Relaxed crystal structures

CuSn2Sb3 (P-3m1), relaxed in r2SCAN+rVV10:
{"group": "P-3m1", "cell": {"a": 4.154, "c": 10.16}, "sites": [["Cu", "1a", 0, 0, 0], ["Sb", "2d", "1/3", "2/3", 0.124], ["Sn", "2d", "2/3", "1/3", 0.3206], ["Sb", "1b", 0, 0, 0.5]]}

SrSnSb2 (R-3m), relaxed in r2SCAN+rVV10:
{"group": "R-3m", "cell": {"a": 4.353, "c": 23.602}, "sites": [["Sr", "3a", 0, 0, 0], ["Sn", "3b", 0, 0, 0.5], ["Sb", "6c", 0, 0, 0.2382]]}

Ho3Zr2Sb3 (P63/mcm), relaxed in r2SCAN+rVV10:
{"group": "P6_3/mcm", "cell": {"a": 8.728, "c": 5.948}, "sites": [["Ho", "6g", 0.2514, 0, 0.25], ["Zr", "4d", "1/3", "2/3", 0], ["Sb", "6g", 0.609, 0, 0.25]]}

La2ZnSb4 (P-4m2), relaxed in r2SCAN+rVV10:
{"group": "P-4m2", "cell": {"a": 4.412, "c": 10.22}, "sites": [["La", "2g", 0, 0.5, 0.2475], ["Zn", "1a", 0, 0, 0], ["Sb", "1c", 0.5, 0.5, 0.5], ["Sb", "1d", 0, 0, 0.5], ["Sb", "2g", 0, 0.5, 0.854]]}
